Relaxed structures from a DFT study of B on C's site at the 90° Shockley partial in C (Fd-3m)

They can include metastable forms and reference structures, such as a clean host or a free molecule. Learned potentials proposed many of the starting structures, and made any amorphous part.

The defect in the dipole's cell (BC575, charge -1), relaxed in r2SCAN:
576
Lattice="12.3639 -12.4029 0.0097 13.8274 12.4029 -0.0127 0 0 10.0687" pbc="T T T"
C 12.92 -10.569 0.016
C 14.333 -10.037 0.017
C 9.908 -8.524 0.013
C 14.276 -8.493 0.012
C 11.36 -7.993 0.012
C 15.7 -7.961 0.009
C 6.919 -6.464 0.012
C 11.338 -6.441 0.01
C 15.688 -6.434 0.007
C 8.393 -5.928 0.004
C 12.798 -5.925 0.009
C 12.819 -4.38 0.008
C 17.148 -4.407 0.005
C 14.286 -3.872 0.006
C 18.595 -3.922 0.015
C 5.401 -3.849 0.004
C 9.897 -3.843 0.006
C 18.626 -2.389 0.031
C 22.832 -2.42 0.002
C 9.96 -2.288 0.008
C 14.352 -2.328 0.008
C 2.359 -1.814 0.016
C 11.478 -1.79 0.007
C 15.819 -1.834 0
C 2.194 -0.247 0.033
C 11.631 -0.244 0.017
C 0.704 0.264 0.016
C 4.979 0.317 0.046
C 13.118 0.26 0.003
C 13.256 1.806 0.005
C 22.368 1.761 0.007
C 4.833 1.892 0.007
C 8.999 1.929 0.018
C 19.257 2.23 0.034
C 14.746 2.313 0.001
C 23.805 2.328 0.005
C 10.432 2.377 0.006
C 19.266 3.814 0.016
C 10.487 3.902 0.005
C 14.817 3.859 0.002
C 20.754 4.35 0.006
C 11.934 4.395 0.003
C 16.302 4.365 0.003
C 7.639 5.943 -0.001
C 11.955 5.927 0.003
C 16.318 5.922 0.002
C 9.08 6.437 0.011
C 13.401 6.44 0
C 17.789 6.443 0.003
C 9.075 7.947 0.022
C 13.383 7.982 -0.001
C 17.767 8.009 -0.002
C 10.502 8.463 -0.002
C 14.821 8.506 -0.002
C 14.756 10.052 -0.002
C 11.858 10.542 -0.008
C 20.074 -1.933 0.113
C 8.777 0.446 0.173
C 20.402 -0.454 0.407
C 7.273 0.457 0.843
C 21.896 -0.446 1.088
C 6.946 1.943 1.139
C 7.662 -3.815 1.234
C 7.674 -2.233 1.204
C 9.264 -1.741 1.249
C 18.098 -0.317 1.232
C 15.297 0.242 1.24
C 24.738 0.245 1.248
C 8.328 2.474 1.249
C 5.481 4.459 1.231
C 10.746 -10.588 1.27
C 12.172 -10.052 1.273
C 12.106 -8.505 1.271
C 16.424 -8.469 1.261
C 9.145 -8.028 1.271
C 13.542 -7.982 1.27
C 9.128 -6.451 1.266
C 13.524 -6.44 1.268
C 17.842 -6.438 1.254
C 19.285 -5.955 1.265
C 6.178 -5.939 1.27
C 10.602 -5.927 1.268
C 14.971 -5.924 1.266
C 19.29 -4.455 1.274
C 10.618 -4.366 1.267
C 14.993 -4.39 1.265
C 6.169 -4.348 1.26
C 20.721 -3.967 1.312
C 12.103 -3.86 1.267
C 16.445 -3.892 1.263
C 20.718 -2.47 1.348
C 16.504 -2.354 1.262
C 3.129 -2.321 1.275
C 12.17 -2.313 1.269
C 17.959 -1.881 1.274
C 22.118 -1.943 1.26
C 4.589 -1.762 1.283
C 13.66 -1.808 1.264
C 13.799 -0.263 1.256
C 4.435 -0.199 1.343
C 9.517 -0.191 1.312
C 2.89 0.293 1.304
C 10.975 0.282 1.283
C 19.902 1.697 1.335
C 11.103 1.831 1.269
C 15.449 1.785 1.254
C 2.711 1.855 1.269
C 21.533 2.218 1.271
C 12.568 2.329 1.265
C 16.978 2.28 1.255
C 4.099 2.403 1.26
C 17.031 3.837 1.26
C 21.491 3.817 1.262
C 12.637 3.871 1.262
C 8.347 3.958 1.259
C 18.528 4.339 1.274
C 9.786 4.425 1.263
C 14.104 4.38 1.26
C 9.8 5.937 1.267
C 14.126 5.925 1.26
C 18.533 5.923 1.264
C 11.237 6.44 1.262
C 15.586 6.442 1.259
C 11.224 7.966 1.261
C 15.565 7.995 1.258
C 12.649 8.492 1.257
C 17.02 8.527 1.258
C 12.592 10.033 1.253
C 14.003 10.567 1.255
C 13.852 12.137 1.255
C 19.552 0.158 1.468
C 7.371 -0.159 2.317
C 22.489 0.197 2.442
C 6.205 2.47 2.435
C 12.924 -10.568 2.531
C 14.335 -10.035 2.534
C 9.904 -8.529 2.527
C 14.276 -8.494 2.529
C 11.358 -7.996 2.528
C 15.7 -7.967 2.525
C 6.918 -6.465 2.528
C 11.338 -6.443 2.526
C 15.687 -6.441 2.523
C 8.39 -5.925 2.521
C 12.798 -5.926 2.526
C 17.124 -5.937 2.518
C 12.819 -4.381 2.525
C 17.138 -4.426 2.523
C 8.395 -4.34 2.512
C 18.577 -3.961 2.527
C 14.285 -3.873 2.523
C 5.432 -3.819 2.524
C 9.891 -3.837 2.526
C 18.594 -2.474 2.536
C 22.825 -2.404 2.526
C 9.943 -2.278 2.53
C 14.353 -2.33 2.52
C 5.39 -2.22 2.515
C 2.352 -1.817 2.529
C 11.47 -1.786 2.532
C 15.819 -1.833 2.516
C 7.021 -1.699 2.451
C 15.947 -0.283 2.502
C 24.035 -0.294 2.482
C 2.188 -0.246 2.538
C 11.623 -0.243 2.546
C 17.406 0.19 2.473
C 0.709 0.264 2.522
C 13.121 0.262 2.53
C 17.657 1.741 2.535
C 13.258 1.806 2.523
C 22.335 1.759 2.503
C 4.808 1.942 2.526
C 8.967 1.877 2.517
C 14.75 2.313 2.517
C 23.795 2.319 2.511
C 10.417 2.353 2.524
C 10.479 3.891 2.521
C 14.819 3.86 2.518
C 6.202 3.966 2.472
C 20.754 4.346 2.526
C 11.931 4.389 2.52
C 16.305 4.367 2.518
C 7.633 4.454 2.509
C 11.953 5.923 2.52
C 16.321 5.926 2.517
C 7.638 5.954 2.52
C 9.082 6.438 2.531
C 13.4 6.438 2.518
C 17.796 6.45 2.52
C 9.078 7.944 2.545
C 13.382 7.98 2.516
C 17.778 8.026 2.515
C 10.5 8.468 2.524
C 14.819 8.504 2.515
C 14.753 10.05 2.513
C 11.85 10.546 2.507
C 19.977 -1.945 2.646
C 8.824 0.317 2.553
C 19.249 2.232 2.582
C 19.261 3.813 2.551
C 5.029 0.445 2.698
C 19.65 -0.458 2.942
C 6.52 0.453 3.376
C 18.145 -0.446 3.61
C 21.944 -0.319 3.739
C 6.849 1.932 3.67
C 10.738 -10.59 3.783
C 12.168 -10.054 3.788
C 12.103 -8.507 3.787
C 16.422 -8.464 3.788
C 9.156 -8.011 3.787
C 13.541 -7.983 3.787
C 9.135 -6.444 3.782
C 13.523 -6.442 3.785
C 17.844 -6.438 3.774
C 6.178 -5.941 3.786
C 10.604 -5.923 3.784
C 14.968 -5.928 3.783
C 19.286 -5.949 3.787
C 6.169 -4.351 3.78
C 10.621 -4.366 3.783
C 14.99 -4.396 3.782
C 19.291 -4.444 3.798
C 20.725 -3.956 3.82
C 12.105 -3.86 3.783
C 16.437 -3.902 3.781
C 7.657 -3.816 3.77
C 16.49 -2.377 3.778
C 3.119 -2.33 3.781
C 12.175 -2.314 3.783
C 7.666 -2.23 3.752
C 17.927 -1.931 3.762
C 22.092 -1.894 3.779
C 4.557 -1.763 3.779
C 13.663 -1.808 3.779
C 9.225 -1.741 3.809
C 13.803 -0.261 3.781
C 4.286 -0.192 3.841
C 15.29 0.244 3.768
C 24.731 0.245 3.753
C 2.84 0.286 3.807
C 10.926 0.289 3.818
C 11.094 1.832 3.788
C 15.443 1.789 3.778
C 2.706 1.859 3.786
C 12.566 2.327 3.781
C 16.962 2.291 3.776
C 21.581 2.29 3.792
C 4.099 2.419 3.786
C 8.292 2.393 3.758
C 17.025 3.844 3.779
C 21.523 3.847 3.782
C 8.33 3.921 3.766
C 12.637 3.871 3.779
C 18.523 4.349 3.792
C 9.776 4.407 3.778
C 14.104 4.378 3.777
C 5.484 4.455 3.752
C 9.794 5.927 3.784
C 14.125 5.924 3.776
C 18.53 5.926 3.781
C 11.236 6.433 3.778
C 15.585 6.439 3.776
C 11.224 7.959 3.776
C 15.564 7.992 3.773
C 12.649 8.491 3.773
C 17.016 8.523 3.773
C 12.593 10.035 3.768
C 14.005 10.567 3.769
C 13.857 12.137 3.76
C 20.716 -2.45 3.854
C 9.371 -0.195 3.858
C 20.127 1.723 3.857
C 20.495 0.175 3.989
C 6.428 -0.178 4.831
C 9.908 -8.524 5.047
C 14.276 -8.493 5.047
C 11.36 -7.993 5.047
C 15.7 -7.961 5.043
C 6.919 -6.464 5.047
C 11.338 -6.441 5.044
C 15.688 -6.434 5.042
C 8.393 -5.928 5.038
C 12.798 -5.925 5.044
C 17.13 -5.927 5.036
C 12.82 -4.379 5.042
C 17.148 -4.407 5.042
C 8.4 -4.35 5.028
C 14.286 -3.872 5.041
C 5.401 -3.849 5.038
C 9.897 -3.843 5.04
C 22.829 -2.42 5.032
C 5.342 -2.293 5.028
C 9.96 -2.288 5.042
C 14.353 -2.328 5.036
C 11.479 -1.79 5.041
C 15.821 -1.834 5.029
C 6.796 -1.725 4.963
C 15.994 -0.289 5
C 24.085 -0.288 5.013
C 17.55 0.204 4.959
C 22.637 0.19 4.98
C 0.704 0.264 5.05
C 13.118 0.26 5.037
C 17.695 1.744 5.006
C 13.256 1.806 5.039
C 22.367 1.76 5.041
C 4.833 1.892 5.041
C 14.746 2.314 5.036
C 23.805 2.328 5.039
C 6.207 2.45 4.967
C 10.432 2.377 5.041
C 19.266 3.814 5.05
C 10.487 3.902 5.039
C 14.817 3.859 5.037
C 6.198 3.955 5
C 20.754 4.349 5.04
C 7.633 4.442 5.021
C 11.934 4.395 5.037
C 16.302 4.365 5.037
C 7.639 5.943 5.03
C 11.955 5.927 5.037
C 16.318 5.922 5.036
C 9.08 6.437 5.045
C 13.401 6.44 5.035
C 17.789 6.443 5.038
C 13.383 7.982 5.033
C 17.767 8.009 5.033
C 10.502 8.462 5.031
C 14.821 8.506 5.033
C 14.756 10.052 5.032
C 11.857 10.542 5.022
C 12.92 -10.569 5.05
C 14.333 -10.037 5.051
C 18.594 -3.922 5.054
C 18.625 -2.388 5.054
C 2.359 -1.814 5.05
C 2.194 -0.247 5.067
C 11.631 -0.244 5.051
C 4.979 0.317 5.081
C 8.999 1.929 5.052
C 19.256 2.23 5.068
C 9.074 7.947 5.06
C 20.073 -1.934 5.151
C 8.777 0.446 5.208
C 20.402 -0.456 5.444
C 7.274 0.457 5.877
C 21.896 -0.449 6.122
C 7.674 -2.233 6.238
C 6.946 1.944 6.173
C 10.746 -10.588 6.304
C 12.172 -10.052 6.307
C 12.105 -8.506 6.305
C 16.424 -8.471 6.296
C 9.145 -8.028 6.305
C 13.542 -7.982 6.304
C 9.128 -6.451 6.3
C 13.525 -6.44 6.302
C 17.842 -6.44 6.288
C 19.288 -5.961 6.293
C 6.178 -5.94 6.305
C 10.602 -5.927 6.303
C 14.97 -5.925 6.3
C 19.29 -4.466 6.313
C 10.618 -4.366 6.301
C 14.995 -4.389 6.299
C 6.169 -4.348 6.294
C 20.719 -3.966 6.349
C 12.104 -3.86 6.302
C 16.448 -3.89 6.299
C 7.662 -3.815 6.269
C 3.129 -2.321 6.309
C 12.173 -2.313 6.302
C 16.506 -2.347 6.287
C 17.944 -1.859 6.271
C 22.122 -1.946 6.289
C 4.589 -1.762 6.317
C 13.664 -1.808 6.297
C 9.264 -1.74 6.284
C 13.801 -0.263 6.29
C 18.092 -0.315 6.255
C 9.517 -0.19 6.346
C 15.298 0.241 6.274
C 24.737 0.244 6.282
C 2.889 0.292 6.338
C 10.975 0.282 6.317
C 11.103 1.831 6.303
C 15.45 1.784 6.288
C 2.711 1.855 6.303
C 21.532 2.217 6.305
C 12.568 2.329 6.299
C 16.979 2.277 6.289
C 4.099 2.403 6.294
C 8.328 2.474 6.283
C 17.031 3.835 6.294
C 21.491 3.816 6.296
C 12.637 3.871 6.297
C 8.347 3.959 6.292
C 18.528 4.338 6.308
C 9.786 4.426 6.297
C 14.104 4.379 6.295
C 5.481 4.458 6.264
C 9.8 5.937 6.302
C 14.125 5.925 6.294
C 18.533 5.923 6.299
C 11.237 6.441 6.296
C 15.586 6.441 6.294
C 11.224 7.967 6.295
C 15.565 7.994 6.292
C 12.648 8.492 6.291
C 17.02 8.527 6.293
C 12.591 10.033 6.286
C 14.002 10.567 6.288
C 13.852 12.137 6.289
C 20.724 -2.466 6.39
C 4.435 -0.2 6.378
C 19.9 1.695 6.368
C 19.55 0.155 6.502
C 7.371 -0.159 7.351
C 8.395 -4.34 7.546
C 5.39 -2.22 7.549
C 7.021 -1.699 7.485
C 15.949 -0.285 7.537
C 24.035 -0.295 7.516
C 17.408 0.186 7.508
C 22.489 0.195 7.477
C 22.335 1.758 7.537
C 23.794 2.319 7.545
C 6.205 2.47 7.47
C 6.202 3.966 7.506
C 7.633 4.454 7.543
C 17.778 8.026 7.549
C 14.819 8.504 7.549
C 14.752 10.05 7.547
C 11.851 10.545 7.541
C 12.923 -10.569 7.566
C 14.334 -10.036 7.569
C 9.904 -8.529 7.562
C 14.275 -8.496 7.563
C 11.358 -7.996 7.562
C 15.698 -7.97 7.559
C 6.918 -6.466 7.562
C 11.338 -6.443 7.561
C 15.685 -6.447 7.558
C 8.391 -5.925 7.556
C 12.798 -5.926 7.56
C 17.117 -5.943 7.552
C 12.821 -4.38 7.559
C 17.141 -4.436 7.557
C 18.577 -3.999 7.559
C 14.288 -3.872 7.557
C 5.432 -3.819 7.558
C 9.891 -3.837 7.56
B 18.594 -2.474 7.566
C 22.827 -2.405 7.561
C 9.944 -2.278 7.565
C 14.358 -2.33 7.555
C 2.351 -1.817 7.563
C 11.473 -1.786 7.566
C 15.824 -1.833 7.551
C 2.188 -0.247 7.572
C 11.625 -0.243 7.58
C 0.709 0.264 7.556
C 8.824 0.317 7.588
C 13.122 0.261 7.564
C 17.658 1.736 7.57
C 13.259 1.806 7.557
C 4.807 1.941 7.56
C 8.967 1.878 7.551
C 19.249 2.23 7.616
C 14.751 2.312 7.552
C 10.417 2.354 7.558
C 19.261 3.811 7.586
C 10.478 3.891 7.556
C 14.82 3.859 7.552
C 20.754 4.346 7.56
C 11.931 4.389 7.555
C 16.305 4.365 7.553
C 11.953 5.923 7.554
C 16.321 5.925 7.551
C 7.639 5.953 7.554
C 9.081 6.438 7.565
C 13.399 6.438 7.552
C 17.796 6.449 7.554
C 9.077 7.944 7.579
C 13.381 7.98 7.55
C 10.499 8.468 7.558
C 20.019 -1.929 7.683
C 5.029 0.445 7.732
C 19.662 -0.465 7.972
C 6.52 0.453 8.41
C 18.14 -0.45 8.655
C 6.849 1.932 8.705
C 10.738 -10.591 8.817
C 12.168 -10.055 8.822
C 12.103 -8.507 8.822
C 16.422 -8.465 8.823
C 9.156 -8.011 8.821
C 13.541 -7.984 8.821
C 9.135 -6.444 8.816
C 13.523 -6.442 8.82
C 17.844 -6.44 8.809
C 19.289 -5.953 8.827
C 6.178 -5.941 8.82
C 10.605 -5.923 8.818
C 14.968 -5.929 8.817
C 19.291 -4.453 8.826
C 6.169 -4.352 8.814
C 10.621 -4.366 8.817
C 14.992 -4.396 8.817
C 12.106 -3.86 8.817
C 16.439 -3.901 8.814
C 7.657 -3.816 8.804
C 16.49 -2.372 8.823
C 3.119 -2.33 8.815
C 12.177 -2.314 8.818
C 7.666 -2.23 8.786
C 17.912 -1.919 8.836
C 22.101 -1.896 8.822
C 4.557 -1.763 8.813
C 13.667 -1.808 8.815
C 9.225 -1.741 8.843
C 13.805 -0.262 8.816
C 21.947 -0.319 8.776
C 15.292 0.242 8.803
C 24.731 0.245 8.788
C 2.84 0.286 8.841
C 11.094 1.832 8.822
C 15.444 1.788 8.813
C 2.706 1.858 8.821
C 12.567 2.327 8.815
C 16.963 2.287 8.812
C 21.581 2.291 8.826
C 4.099 2.418 8.821
C 8.292 2.394 8.793
C 17.026 3.841 8.814
C 21.523 3.847 8.816
C 8.33 3.922 8.802
C 12.637 3.871 8.813
C 18.523 4.348 8.826
C 9.776 4.408 8.813
C 14.104 4.378 8.811
C 5.484 4.455 8.787
C 9.794 5.927 8.818
C 14.125 5.924 8.81
C 18.53 5.926 8.816
C 11.235 6.433 8.812
C 15.585 6.439 8.81
C 11.224 7.959 8.811
C 15.564 7.991 8.808
C 12.649 8.491 8.808
C 17.016 8.522 8.807
C 12.592 10.035 8.803
C 14.005 10.567 8.804
C 13.857 12.137 8.795
C 20.725 -3.955 8.853
C 20.729 -2.446 8.886
C 4.286 -0.192 8.875
C 9.371 -0.195 8.892
C 10.927 0.289 8.852
C 20.128 1.723 8.893
C 20.496 0.18 9.022
C 6.428 -0.178 9.865
C 6.796 -1.725 9.997
C 15.994 -0.289 10.038
C 24.086 -0.288 10.049
C 17.552 0.2 9.997
C 22.639 0.191 10.015
C 17.695 1.742 10.048
C 6.207 2.45 10.002
C 6.198 3.955 10.035
C 17.13 -5.928 10.07
C 8.4 -4.35 10.062
C 5.342 -2.293 10.062
C 7.632 4.442 10.059
